Relaxed point defects in Sc6MoO12 (R-3)

Each is one defect in a periodic cell, named by the atoms that it adds and removes. Nearby atoms may have rearranged, and its site needn't be the most stable one. Unless it was free, the lattice is the bulk crystal's, which may come from another functional.

O in place of one Mo atom (Mo5O73Sc36, charge +5, atomic moments summing to 0.9 μB), loosely relaxed in r2SCAN:
114
Lattice="0 -10.656 -2.9096 -9.2284 -5.328 2.9096 -9.2284 0 -8.7288" pbc="T T T"
O -11.203 -9.649 -10.394
O -12.675 -11.729 -9.213
O -8.438 -7.159 -9.232
Sc -14.667 -11.36 -8.973
Sc -10.511 -7.052 -8.964
Sc -10.164 -3.303 -8.947
Mo -14.012 -8.029 -8.639
Sc -11.396 -10.356 -8.344
Sc -7.928 -8.982 -8.299
O -10.334 -12.146 -8.159
O -16.564 -10.857 -8.195
O -7.293 -10.933 -8.061
O -9.975 -8.898 -8.084
O -11.984 -2.828 -8.115
O -8.925 -1.389 -8.024
O -12.789 -6.81 -7.851
O -13.273 -9.459 -7.652
O -15.508 -7.754 -7.699
O -6.21 -7.815 -7.654
O -16.444 -14.697 -7.385
O -15.023 -14.681 -6.913
O -14.509 -11.926 -6.878
O -10.256 -6.519 -6.875
O -7.676 -5.556 -6.911
O -12.322 -13.526 -6.838
O -9.732 -3.691 -6.825
O -17.387 -9.106 -6.358
O -13.047 -4.421 -6.381
O -6.607 -2.476 -6.421
O -8.452 -12.437 -6.324
O -11.131 -10.428 -6.27
O -8.126 -9.206 -6.226
Sc -10.521 -12.358 -6.063
Sc -16.367 -10.931 -6.067
Sc -6.014 -4.46 -6.119
Sc -15.086 -4.411 -6.121
Sc -7.017 -11.034 -5.959
Sc -10.05 -8.566 -6.048
Sc -11.673 -2.93 -6.031
O -18.045 -5.646 -5.944
Mo -9.242 -5.302 -5.838
Mo -13.81 -13.17 -5.686
Sc -3.77 -9.964 -5.594
Sc -15.985 -7.785 -5.575
Sc -12.506 -6.255 -5.647
Sc -12.98 -9.892 -5.536
Sc -6.782 -7.788 -5.546
Sc -8.411 -2.058 -5.474
O -14.599 -6.317 -5.356
O -14.978 -9.57 -5.309
O -11.933 -8.158 -5.267
O -5.404 -6.294 -5.287
O -5.751 -9.591 -5.249
O -13.362 -14.829 -4.893
O -8.665 -6.821 -4.812
O -10.83 -5.034 -4.828
O -8.172 -4.1 -4.775
O -12.874 -11.993 -4.715
O -10.224 -11.896 -3.959
O -5.597 -4.001 -4.016
O -9.84 -9.124 -3.947
O -5.048 -1.172 -3.819
O -7.661 -11.066 -3.749
O -3.843 -9.648 -3.496
O -12.765 -6.419 -3.504
O -13.106 -9.704 -3.424
O -6.572 -7.873 -3.447
O -3.473 -6.428 -3.431
Sc -10.078 -13.984 -3.287
Sc -2.349 -8.178 -3.254
Sc -11.785 -8.168 -3.158
Sc -5.47 -6.17 -3.176
Sc -14.718 -6.028 -3.161
Sc -5.884 -9.772 -3.14
Mo -9.33 -10.548 -2.998
Mo -4.668 -2.851 -3.036
Sc -11.459 -4.978 -2.763
Sc -6.746 -13.084 -2.704
Sc -8.435 -7.343 -2.708
Sc -7.945 -3.644 -2.696
Sc -12.539 -11.553 -2.61
Sc -3.294 -11.454 -2.561
Sc -2.112 -5.052 -2.631
O -10.01 -3.577 -2.453
O -11.917 -13.497 -2.421
O -5.328 -11.616 -2.395
O -10.384 -6.837 -2.448
O -7.306 -5.578 -2.427
O -1.058 -6.789 -2.318
O -6.137 -2.445 -1.9
O -8.737 -12.516 -1.788
O -10.776 -10.509 -1.822
O -8.312 -9.472 -1.82
O -3.991 -4.083 -1.826
O -3.21 -1.293 -1.8
O -9.395 -13.754 -1.231
O -1.829 -1.158 -1.213
O -5.513 -9.298 -1.062
O -2.761 -8.479 -1.125
O -12.253 -8.256 -1.055
O -5.183 -6.638 -1.118
O -11.154 -5.066 -0.663
O -6.443 -13.12 -0.612
O -8.492 -7.068 -0.561
O -8.095 -3.84 -0.624
O -1.882 -5.096 -0.502
Sc -10.6 -7.016 -0.361
Sc -7.095 -5.621 -0.382
Sc -8.06 -8.965 0.243
Sc -3.753 -4.632 0.243
Sc -8.27 -12.69 0.34
O -5.78 -4.337 0.53
O -10.067 -8.816 0.576
O -7.698 -5.774 2.036

O in place of one Mo atom (Mo5O73Sc36, charge -1, atomic moments summing to 0.8 μB), loosely relaxed in r2SCAN:
114
Lattice="0 -10.656 -2.9096 -9.2284 -5.328 2.9096 -9.2284 0 -8.7288" pbc="T T T"
O -10.691 -10.531 -10.66
O -12.711 -11.733 -9.311
O -8.442 -7.1 -9.293
Sc -14.709 -11.342 -9
Sc -10.523 -7.072 -8.977
Sc -10.122 -3.379 -8.888
Mo -13.809 -8.052 -8.759
Sc -7.89 -8.921 -8.482
O -9.661 -0.484 -8.542
Sc -11.374 -10.37 -8.434
O -7.385 -10.881 -8.178
O -9.955 -8.944 -8.196
O -12.028 -2.905 -8.181
O -10.406 -12.209 -8.134
O -9.013 -1.602 -7.794
O -17.085 -14.684 -7.732
O -13.183 -9.523 -7.669
O -15.385 -8.019 -7.743
O -6.186 -7.756 -7.659
O -12.852 -6.779 -7.678
O -12.26 -13.583 -6.859
O -14.47 -11.905 -6.917
O -10.181 -6.603 -6.867
O -16.538 -5.849 -6.862
O -7.666 -5.519 -6.886
O -14.84 -14.638 -6.813
O -9.88 -3.836 -6.803
O -6.697 -2.452 -6.477
O -8.081 -9.094 -6.354
O -8.486 -12.383 -6.321
O -11.088 -10.432 -6.333
O -17.387 -9.124 -6.343
O -13.079 -4.44 -6.348
Sc -16.323 -10.914 -6.115
Sc -7.07 -10.923 -6.057
Sc -15.273 -4.479 -6.058
Sc -5.976 -4.363 -6.145
Sc -11.757 -2.925 -6.061
Sc -10.611 -12.389 -5.992
Sc -10.042 -8.639 -6.041
Mo -13.861 -13.314 -5.816
Sc -16.076 -7.571 -5.756
Mo -9.226 -5.341 -5.794
Sc -3.755 -9.979 -5.577
Sc -12.999 -9.95 -5.577
Sc -6.744 -7.703 -5.563
Sc -12.527 -6.264 -5.558
Sc -8.465 -2.011 -5.497
O -14.962 -9.552 -5.327
O -5.71 -9.515 -5.292
O -11.926 -8.179 -5.271
O -5.401 -6.207 -5.298
O -14.55 -6.319 -5.234
O -12.832 -12.014 -4.816
O -8.584 -6.805 -4.761
O -13.204 -14.756 -4.74
O -10.799 -5.174 -4.734
O -8.257 -4.053 -4.745
O -7.653 -10.763 -4.009
O -9.823 -9.107 -3.956
O -5.577 -3.892 -4.024
O -5.244 -1.172 -3.971
O -10.202 -11.908 -3.904
O -13.091 -9.684 -3.453
O -3.787 -9.731 -3.452
O -3.491 -6.407 -3.464
O -6.471 -7.766 -3.435
O -12.738 -6.451 -3.395
Sc -5.88 -9.7 -3.176
Sc -2.38 -8.225 -3.177
Sc -14.737 -6.051 -3.172
Sc -11.667 -8.259 -3.139
Sc -5.446 -5.956 -3.14
Sc -10.065 -13.968 -3.01
Mo -9.201 -10.613 -2.918
Mo -4.634 -2.681 -2.94
Sc -6.73 -13.068 -2.682
Sc -3.337 -11.625 -2.726
Sc -12.529 -11.547 -2.68
Sc -8.368 -7.305 -2.652
Sc -11.407 -5.012 -2.666
Sc -2.177 -5.015 -2.665
Sc -7.964 -3.597 -2.622
O -12.009 -13.488 -2.405
O -5.394 -11.579 -2.435
O -10.342 -6.834 -2.359
O -7.317 -5.507 -2.367
O -10.015 -3.576 -2.354
O -1.128 -6.739 -2.323
O -8.48 -11.982 -1.885
O -10.813 -10.385 -1.87
O -8.249 -9.31 -1.851
O -4.054 -4.15 -1.878
O -6.215 -2.431 -1.882
O -3.593 -1.402 -1.905
O -5.468 -9.296 -1.136
O -12.251 -8.195 -1.054
O -9.789 -14.058 -0.988
O -2.914 -8.334 -1.03
O -5.185 -6.529 -1.014
O -1.219 -1.213 -0.837
O -6.476 -13.119 -0.576
O -8.483 -7.052 -0.517
O -11.093 -5.103 -0.496
O -1.924 -5.141 -0.498
O -8.118 -3.78 -0.505
Sc -10.562 -7.019 -0.288
Sc -7.095 -5.593 -0.14
Sc -8.47 -12.789 0.121
Sc -8.005 -8.945 0.251
Sc -3.805 -4.731 0.263
O -7.339 -10.832 0.504
O -5.725 -4.18 0.504
O -10.08 -8.825 0.613

O in place of one Mo atom (Mo5O73Sc36, charge -3, atomic moments summing to 0.9 μB), loosely relaxed in r2SCAN:
114
Lattice="0 -10.656 -2.9096 -9.2284 -5.328 2.9096 -9.2284 0 -8.7288" pbc="T T T"
O -8.986 -10.667 -11.051
O -11.116 -10.151 -10.597
O -12.725 -11.815 -9.256
O -8.385 -7.156 -9.348
Sc -14.697 -11.374 -9.033
Sc -10.47 -7.037 -8.996
Sc -10.157 -3.281 -8.999
Mo -13.823 -8.017 -8.741
Sc -11.376 -10.393 -8.542
Sc -7.875 -8.942 -8.454
O -10.363 -12.195 -8.193
O -7.349 -10.874 -8.156
O -9.97 -8.917 -8.201
O -12.035 -2.937 -8.119
O -17.288 -14.96 -7.709
O -13.118 -9.494 -7.7
O -15.381 -8.073 -7.706
O -6.179 -7.786 -7.644
O -12.956 -6.732 -7.606
O -8.588 -1.271 -7.641
O -12.27 -13.537 -6.871
O -14.47 -11.874 -6.897
O -10.218 -6.573 -6.881
O -16.404 -5.863 -6.919
O -7.672 -5.523 -6.92
O -14.863 -14.604 -6.831
O -9.806 -3.768 -6.85
O -8.507 -12.387 -6.352
O -8.108 -9.108 -6.357
O -6.597 -2.482 -6.415
O -11.07 -10.45 -6.318
O -17.392 -9.081 -6.337
O -13.093 -4.436 -6.317
Sc -7.063 -10.973 -6.051
Sc -16.326 -10.884 -6.139
Sc -10.068 -8.65 -6.071
Sc -15.206 -4.491 -6.081
Sc -5.942 -4.381 -6.132
Sc -11.722 -2.951 -6.054
Sc -10.597 -12.392 -6.023
Mo -13.866 -13.321 -5.843
Sc -16.029 -7.567 -5.751
Mo -9.223 -5.297 -5.833
Sc -12.986 -9.978 -5.596
Sc -3.794 -9.97 -5.618
Sc -6.765 -7.722 -5.561
Sc -12.516 -6.27 -5.546
Sc -8.413 -2.009 -5.541
O -14.947 -9.562 -5.332
O -5.746 -9.531 -5.322
O -11.927 -8.193 -5.263
O -5.408 -6.239 -5.304
O -14.529 -6.305 -5.186
O -13.22 -14.811 -4.792
O -12.842 -12.035 -4.802
O -8.592 -6.773 -4.786
O -10.817 -5.117 -4.775
O -8.265 -4.055 -4.757
O -7.648 -10.801 -4.011
O -9.811 -9.121 -3.966
O -5.596 -3.937 -4.009
O -5.272 -1.217 -4.009
O -10.176 -11.935 -3.92
O -13.079 -9.709 -3.451
O -3.845 -9.724 -3.519
O -3.506 -6.443 -3.467
O -6.479 -7.787 -3.449
O -12.71 -6.487 -3.387
Sc -5.866 -9.732 -3.17
Sc -2.341 -8.359 -3.114
Sc -11.649 -8.285 -3.106
Sc -14.7 -6.035 -3.146
Sc -5.452 -5.967 -3.138
Sc -10.096 -14 -3.042
Mo -9.202 -10.622 -2.927
Mo -4.632 -2.684 -2.92
Sc -3.11 -11.595 -2.776
Sc -6.735 -13.04 -2.709
Sc -12.54 -11.586 -2.667
Sc -8.373 -7.304 -2.655
Sc -2.181 -5.071 -2.678
Sc -11.376 -5.083 -2.639
Sc -7.966 -3.598 -2.64
O -12.018 -13.519 -2.431
O -5.387 -11.594 -2.405
O -10.322 -6.858 -2.374
O -7.35 -5.508 -2.397
O -10.03 -3.597 -2.373
O -1.106 -6.773 -2.334
O -8.471 -11.956 -1.862
O -10.832 -10.399 -1.901
O -8.239 -9.312 -1.879
O -4.062 -4.167 -1.872
O -6.297 -2.448 -1.915
O -3.846 -1.368 -1.884
O -5.457 -9.296 -1.13
O -9.766 -14.056 -1.044
O -12.243 -8.184 -1.006
O -3.001 -8.04 -1.029
O -5.28 -6.503 -0.997
O -1.389 -1.471 -1.016
O -6.525 -13.175 -0.536
O -8.454 -7.048 -0.505
O -11.125 -5.144 -0.504
O -1.936 -5.132 -0.528
O -8.134 -3.777 -0.516
Sc -7.083 -5.566 -0.168
Sc -10.509 -7.053 -0.111
Sc -8.49 -12.829 0.083
Sc -7.954 -8.958 0.218
Sc -3.802 -4.711 0.275
O -7.322 -10.842 0.499
O -9.992 -8.98 0.495
O -5.709 -4.121 0.482

O in place of one Mo atom (Mo5O73Sc36, charge -5, atomic moments summing to 0.9 μB), loosely relaxed in r2SCAN:
114
Lattice="0 -10.656 -2.9096 -9.2284 -5.328 2.9096 -9.2284 0 -8.7288" pbc="T T T"
O -10.35 -11.143 -10.282
O -12.696 -11.781 -9.232
O -8.502 -7.011 -9.236
Sc -14.667 -11.347 -9.064
Sc -10.549 -6.993 -8.984
Sc -10.069 -3.161 -8.946
Sc -7.96 -8.914 -8.633
Sc -11.28 -10.494 -8.429
O -16.506 -10.878 -8.221
O -7.365 -10.854 -8.235
O -10.027 -8.91 -8.227
O -10.349 -12.345 -8.07
O -12.042 -2.888 -8.128
O -17.081 -14.547 -7.691
O -13.085 -9.457 -7.725
O -15.375 -8.006 -7.713
O -6.199 -7.782 -7.722
O -8.723 -1.916 -7.682
O -12.9 -6.72 -7.64
O -14.408 -11.865 -6.909
O -10.214 -6.646 -6.864
O -7.652 -5.544 -6.87
O -9.986 -3.994 -6.874
O -14.65 -14.65 -6.847
O -12.211 -13.566 -6.825
O -17.359 -9.167 -6.408
O -8.112 -9.108 -6.389
O -8.451 -12.379 -6.32
O -11.059 -10.473 -6.32
O -13.092 -4.43 -6.301
O -6.508 -2.477 -6.346
Sc -16.314 -10.905 -6.118
Sc -7.09 -10.901 -6.11
Sc -10.049 -8.636 -6.068
Sc -5.948 -4.389 -6.116
Sc -10.547 -12.429 -5.987
Sc -15.386 -4.454 -5.987
Sc -11.761 -2.945 -6.048
Mo -13.841 -13.327 -5.851
Mo -9.262 -5.329 -5.829
Sc -16.135 -7.562 -5.721
Sc -12.992 -9.98 -5.6
Sc -3.778 -9.952 -5.612
Sc -6.786 -7.698 -5.618
Sc -8.385 -1.992 -5.628
Sc -12.57 -6.269 -5.546
O -14.944 -9.567 -5.314
O -5.733 -9.5 -5.343
O -11.942 -8.196 -5.273
O -5.389 -6.246 -5.32
O -14.584 -6.307 -5.207
O -12.819 -12.013 -4.797
O -8.599 -6.843 -4.793
O -8.291 -4.039 -4.801
O -13.191 -14.782 -4.739
O -10.804 -5.206 -4.712
O -7.631 -10.777 -4.038
O -9.826 -9.139 -3.981
O -5.607 -3.946 -3.986
O -5.285 -1.207 -3.998
O -10.141 -11.961 -3.906
O -13.077 -9.698 -3.452
O -3.816 -9.676 -3.524
O -6.467 -7.778 -3.466
O -3.488 -6.378 -3.497
O -12.716 -6.492 -3.386
Sc -5.841 -9.717 -3.194
Sc -2.349 -8.21 -3.224
Sc -11.634 -8.293 -3.116
Sc -14.687 -6.052 -3.137
Sc -5.453 -5.966 -3.138
Sc -10.068 -14.023 -3.043
Mo -9.17 -10.636 -2.923
Mo -4.634 -2.664 -2.9
Sc -3.042 -11.553 -2.774
Sc -6.69 -13.049 -2.704
Sc -12.526 -11.556 -2.697
Sc -8.364 -7.309 -2.68
Sc -2.153 -5.015 -2.654
Sc -7.927 -3.602 -2.667
Sc -11.384 -5.072 -2.635
O -12.005 -13.486 -2.451
O -5.335 -11.571 -2.447
O -10.321 -6.865 -2.376
O -7.352 -5.517 -2.416
O -9.987 -3.63 -2.375
O -1.101 -6.739 -2.346
O -8.434 -11.943 -1.869
O -10.81 -10.38 -1.92
O -1.865 -9.974 -1.866
O -8.219 -9.31 -1.898
O -4.046 -4.14 -1.86
O -6.262 -2.49 -1.893
O -3.873 -1.341 -1.865
O -9.786 -14.014 -1.074
O -5.496 -9.289 -1.121
O -3.084 -7.972 -1.14
O -1.422 -1.446 -1.103
O -12.236 -8.183 -0.997
O -5.303 -6.489 -1.008
O -6.443 -13.105 -0.623
O -8.42 -7.071 -0.533
O -11.12 -5.149 -0.508
O -1.933 -5.081 -0.528
O -8.109 -3.773 -0.518
Sc -10.469 -7.068 -0.161
Sc -7.085 -5.581 -0.127
Mo -4.577 -8.004 -0.029
Sc -8.433 -12.842 0.158
Sc -7.904 -8.987 0.203
Sc -3.79 -4.669 0.303
O -9.943 -8.965 0.479
O -5.72 -4.158 0.504
O -7.314 -5.838 1.856

Sc in place of one O atom (Mo6O71Sc37, charge +3), loosely relaxed in r2SCAN:
114
Lattice="0 -10.656 -2.9096 -9.2284 -5.328 2.9096 -9.2284 0 -8.7288" pbc="T T T"
O -10.754 -10.446 -10.549
O -12.688 -11.802 -9.259
O -8.474 -7.083 -9.292
O -15.667 -13.102 -9.249
Sc -10.525 -7.034 -9.069
Sc -14.653 -11.299 -8.956
Sc -10.051 -3.342 -9.018
Mo -13.824 -7.969 -8.713
Sc -11.391 -10.416 -8.495
Sc -7.936 -8.977 -8.545
O -10.024 -8.902 -8.262
O -10.339 -12.221 -8.183
O -16.569 -10.854 -8.209
O -7.333 -10.876 -8.165
O -11.905 -2.898 -8.171
O -6.291 -7.808 -7.811
O -17.412 -14.735 -7.692
O -13.239 -9.492 -7.715
O -15.436 -7.768 -7.682
O -8.624 -1.518 -7.689
O -12.878 -6.761 -7.638
O -14.767 -14.613 -6.886
O -12.213 -13.574 -6.871
O -14.429 -11.833 -6.871
O -10.244 -6.549 -6.942
O -9.795 -3.898 -6.864
O -7.612 -5.695 -6.772
O -8.458 -12.4 -6.365
O -11.137 -10.44 -6.375
O -17.334 -9.141 -6.383
O -6.528 -2.475 -6.351
O -8.206 -9.225 -6.282
Sc -10.172 -8.555 -6.267
O -13.029 -4.431 -6.322
Sc -10.516 -12.356 -6.055
Sc -16.303 -10.97 -6.067
Sc -15.159 -4.386 -6.062
Sc -11.699 -2.914 -6.078
Sc -6.911 -11.119 -6.047
Sc -5.973 -4.382 -6.039
Mo -13.787 -13.335 -5.912
Sc -6.75 -7.495 -5.913
Mo -18.443 -5.342 -5.814
Mo -9.307 -5.316 -5.815
Sc -13.03 -10.003 -5.572
Sc -3.812 -9.977 -5.606
Sc -16.008 -7.738 -5.594
Sc -8.388 -1.999 -5.587
Sc -12.569 -6.29 -5.547
O -15 -9.559 -5.279
O -14.62 -6.279 -5.286
O -5.391 -6.263 -5.254
O -5.82 -9.491 -5.235
O -11.854 -8.213 -5.173
O -12.909 -12.031 -4.789
O -8.792 -7.138 -4.788
O -8.239 -4.173 -4.75
O -13.247 -14.726 -4.74
O -10.777 -5.186 -4.718
Sc -8.042 -9.137 -4.264
O -5.546 -3.923 -3.963
O -5.141 -1.149 -3.972
O -10.261 -11.911 -3.926
O -7.458 -10.952 -3.786
O -13.16 -9.7 -3.457
O -3.712 -9.745 -3.474
O -3.495 -6.434 -3.454
O -6.618 -7.826 -3.387
O -12.76 -6.416 -3.426
Sc -2.415 -8.213 -3.191
Sc -14.72 -6.003 -3.156
Sc -10.067 -14.031 -3.129
Sc -5.449 -6.022 -3.138
Sc -5.642 -9.727 -3.038
Sc -11.851 -8.209 -3.042
Mo -4.597 -2.696 -2.869
Sc -6.718 -12.958 -2.707
Sc -12.582 -11.589 -2.713
Sc -3.168 -11.619 -2.699
Mo -9.411 -10.836 -2.673
Sc -2.184 -5.011 -2.692
Sc -11.425 -5.023 -2.625
Sc -7.928 -3.554 -2.631
Sc -8.423 -7.015 -2.536
O -1.085 -6.811 -2.451
O -11.95 -13.498 -2.389
O -5.239 -11.587 -2.355
O -10.407 -6.85 -2.361
O -10.009 -3.585 -2.359
O -7.248 -5.426 -2.327
O -8.63 -9.162 -2.182
O -11.035 -10.267 -1.989
O -6.239 -2.372 -1.938
O -3.647 -1.394 -1.854
O -8.5 -12.244 -1.838
O -4.034 -4.129 -1.816
O -3.069 -8.183 -1.1
O -9.833 -14.529 -1.042
O -5.714 -9.262 -1.015
O -12.231 -8.21 -0.98
O -5.213 -6.509 -1.04
O -1.023 -1.281 -1.018
O -1.91 -5.127 -0.578
O -8.457 -7 -0.493
O -11.151 -5.126 -0.523
O -8.085 -3.755 -0.527
Sc -10.562 -7.053 -0.2
Sc -7.025 -5.551 -0.176
Sc -8.334 -12.687 0.237
Sc -7.86 -8.911 0.23
Sc -3.753 -4.675 0.28
O -9.974 -8.924 0.508
O -5.691 -4.178 0.552
O -7.632 -5.547 1.872

Sc in place of one O atom (Mo6O71Sc37, charge +5), loosely relaxed in r2SCAN:
114
Lattice="0 -10.656 -2.9096 -9.2284 -5.328 2.9096 -9.2284 0 -8.7288" pbc="T T T"
O -10.78 -10.492 -10.561
O -12.721 -11.829 -9.253
O -8.499 -7.057 -9.232
Sc -10.015 -3.333 -9.019
Sc -14.695 -11.35 -8.938
Sc -10.542 -7.053 -8.949
Mo -13.746 -7.99 -8.659
Mo -9.209 -0.04 -8.713
Sc -11.384 -10.472 -8.502
Sc -7.957 -8.959 -8.54
O -10.322 -12.274 -8.234
O -16.594 -10.868 -8.181
O -10.059 -8.953 -8.223
O -11.9 -2.898 -8.207
O -7.28 -10.852 -8.141
O -6.319 -7.727 -7.913
O -17.467 -14.727 -7.668
O -12.715 -6.76 -7.671
O -8.598 -1.518 -7.668
O -13.162 -9.436 -7.637
O -15.382 -7.661 -7.648
O -14.793 -14.574 -6.909
O -12.224 -13.591 -6.894
O -14.354 -11.766 -6.867
O -9.802 -3.915 -6.908
O -10.121 -6.628 -6.834
O -7.545 -5.523 -6.823
O -11.141 -10.57 -6.355
O -17.274 -9.098 -6.363
O -13.036 -4.444 -6.367
O -8.464 -12.325 -6.334
O -8.144 -9.066 -6.344
O -6.467 -2.427 -6.323
Sc -10.504 -12.487 -6.177
Sc -10.218 -8.711 -6.2
Sc -6.883 -11.08 -6.105
Sc -6.802 -7.266 -6.085
Sc -15.146 -4.376 -6.063
Sc -11.709 -2.949 -6.129
Sc -16.275 -10.957 -6.039
Sc -5.893 -4.314 -6.005
Mo -13.781 -13.328 -5.922
Mo -9.3 -5.261 -5.797
Sc -13.034 -10.082 -5.553
Sc -3.859 -9.991 -5.584
Sc -15.954 -7.714 -5.552
Sc -12.558 -6.298 -5.568
Sc -8.34 -1.977 -5.591
O -11.957 -8.242 -5.265
O -14.597 -6.233 -5.272
O -14.939 -9.526 -5.245
O -5.912 -9.506 -5.081
O -5.457 -6.238 -5.09
O -13.301 -14.757 -4.764
O -8.509 -6.893 -4.765
O -12.999 -12.106 -4.702
O -10.786 -5.165 -4.733
O -8.273 -4.078 -4.732
Sc -7.93 -8.942 -4.355
O -10.346 -12.108 -4.014
O -9.843 -9.312 -3.892
O -5.597 -3.803 -3.931
O -5.06 -1.058 -3.938
O -7.697 -10.759 -3.519
O -3.734 -9.766 -3.467
O -13.048 -9.78 -3.384
O -12.722 -6.474 -3.448
O -3.449 -6.465 -3.429
Sc -11.698 -8.263 -3.167
Sc -2.393 -8.278 -3.18
Sc -14.656 -5.942 -3.168
Sc -10.096 -14.203 -3.123
O -6.887 -8.019 -2.953
Sc -5.27 -5.738 -2.961
Mo -9.504 -11.028 -2.924
Sc -5.64 -9.673 -2.909
Mo -4.514 -2.614 -2.916
Sc -6.696 -13.036 -2.68
Sc -3.213 -11.627 -2.656
Sc -12.682 -11.672 -2.62
Sc -8.395 -6.742 -2.625
Sc -11.449 -5.072 -2.626
Sc -2.089 -5.089 -2.609
Sc -7.857 -3.468 -2.606
O -11.958 -13.554 -2.391
O -10.372 -6.861 -2.369
O -9.965 -3.69 -2.38
O -5.306 -11.568 -2.34
O -1.112 -6.899 -2.342
O -7.13 -5.315 -2.258
O -4.041 -4.189 -1.902
O -6.245 -2.219 -1.92
O -8.779 -12.218 -1.793
O -10.807 -10.468 -1.826
O -3.631 -1.451 -1.791
O -3.124 -8.249 -1.124
O -0.939 -1.307 -1.06
O -9.85 -14.571 -1.044
O -12.221 -8.211 -1.038
O -5.132 -6.452 -0.959
O -5.719 -9.294 -0.866
O -6.533 -13.106 -0.556
O -8.403 -7.061 -0.575
O -11.223 -5.212 -0.518
O -1.865 -5.126 -0.548
O -8.091 -3.726 -0.49
Sc -10.472 -7.112 -0.239
Sc -6.966 -5.618 -0.122
Sc -3.748 -4.701 0.235
Sc -8.377 -12.687 0.318
Sc -7.734 -8.872 0.337
O -9.901 -8.964 0.482
O -5.681 -4.149 0.537
O -7.61 -5.522 1.894

Sc in place of one O atom (Mo6O71Sc37, charge +4, atomic moments summing to 0.9 μB), loosely relaxed in r2SCAN:
114
Lattice="0 -10.656 -2.9096 -9.2284 -5.328 2.9096 -9.2284 0 -8.7288" pbc="T T T"
O -10.792 -10.49 -10.578
O -12.728 -11.832 -9.266
O -8.501 -7.053 -9.241
Sc -10.552 -7.046 -8.976
Sc -10.001 -3.333 -9.015
Sc -14.699 -11.347 -8.946
Mo -13.741 -7.991 -8.657
Mo -9.21 -0.038 -8.72
Sc -11.4 -10.468 -8.516
Sc -7.982 -8.958 -8.544
O -10.324 -12.266 -8.256
O -16.594 -10.859 -8.183
O -10.074 -8.951 -8.235
O -11.9 -2.892 -8.222
O -7.301 -10.839 -8.15
O -6.324 -7.761 -7.916
O -17.484 -14.723 -7.667
O -12.699 -6.76 -7.678
O -8.596 -1.521 -7.673
O -13.164 -9.443 -7.629
O -15.367 -7.675 -7.633
O -14.783 -14.579 -6.909
O -12.218 -13.581 -6.91
O -14.365 -11.765 -6.865
O -9.796 -3.925 -6.915
O -10.107 -6.643 -6.831
O -7.534 -5.567 -6.81
O -8.464 -12.328 -6.363
O -11.154 -10.584 -6.36
O -13.022 -4.446 -6.369
O -17.259 -9.1 -6.341
O -8.179 -9.069 -6.334
O -6.456 -2.419 -6.309
Sc -10.49 -12.495 -6.2
Sc -10.247 -8.726 -6.209
Sc -6.916 -11.042 -6.075
Sc -6.745 -7.331 -6.075
Sc -15.125 -4.378 -6.065
Sc -11.703 -2.949 -6.148
Sc -16.279 -10.957 -6.03
Sc -5.917 -4.318 -5.976
Mo -13.777 -13.329 -5.934
Mo -9.275 -5.277 -5.815
Sc -3.871 -10.013 -5.605
Sc -12.548 -6.298 -5.558
Sc -8.336 -1.965 -5.597
Sc -13.041 -10.079 -5.534
Sc -15.939 -7.706 -5.537
O -11.971 -8.248 -5.256
O -14.584 -6.231 -5.264
O -14.947 -9.531 -5.224
O -5.93 -9.381 -5.097
O -5.465 -6.227 -5.06
O -13.267 -14.735 -4.773
O -8.249 -4.074 -4.757
O -13.027 -12.097 -4.693
O -8.478 -6.881 -4.746
O -10.76 -5.181 -4.734
Sc -7.992 -8.895 -4.341
O -10.338 -12.133 -4.038
O -9.89 -9.336 -3.885
O -5.636 -3.775 -3.897
O -5.094 -0.952 -3.907
O -7.713 -10.75 -3.588
O -3.758 -9.756 -3.474
O -13.066 -9.788 -3.366
O -12.72 -6.466 -3.439
O -3.448 -6.485 -3.434
Sc -2.392 -8.28 -3.186
Sc -10.097 -14.221 -3.14
Sc -11.726 -8.263 -3.101
Sc -14.651 -5.933 -3.123
Mo -9.498 -11.053 -2.954
Sc -5.668 -9.662 -2.918
O -6.968 -8.062 -2.88
Sc -5.238 -5.709 -2.934
Mo -4.539 -2.6 -2.895
Sc -6.693 -13.053 -2.697
Sc -3.227 -11.622 -2.683
Sc -12.69 -11.681 -2.613
Sc -8.402 -6.706 -2.6
Sc -11.434 -5.066 -2.642
Sc -2.117 -5.031 -2.636
Sc -7.813 -3.453 -2.618
O -11.948 -13.558 -2.4
O -5.326 -11.56 -2.352
O -10.372 -6.859 -2.371
O -1.112 -6.893 -2.362
O -9.944 -3.695 -2.397
O -7.11 -5.305 -2.244
O -4.001 -4.258 -1.898
O -6.307 -2.164 -1.892
O -8.721 -12.212 -1.827
O -10.787 -10.55 -1.831
O -3.574 -1.417 -1.832
O -9.834 -14.566 -1.054
O -3.107 -8.255 -1.118
O -0.931 -1.306 -1.058
O -12.13 -8.319 -1.004
O -5.147 -6.478 -0.958
O -5.698 -9.3 -0.869
O -8.416 -7.049 -0.553
O -6.522 -13.111 -0.545
O -11.22 -5.211 -0.537
O -1.84 -5.12 -0.549
O -8.092 -3.747 -0.483
Sc -10.527 -7.136 -0.236
Sc -6.979 -5.616 -0.116
Sc -3.74 -4.702 0.2
Sc -8.379 -12.677 0.308
Sc -7.736 -8.864 0.352
O -9.863 -8.971 0.501
O -5.675 -4.16 0.538
O -7.595 -5.525 1.907
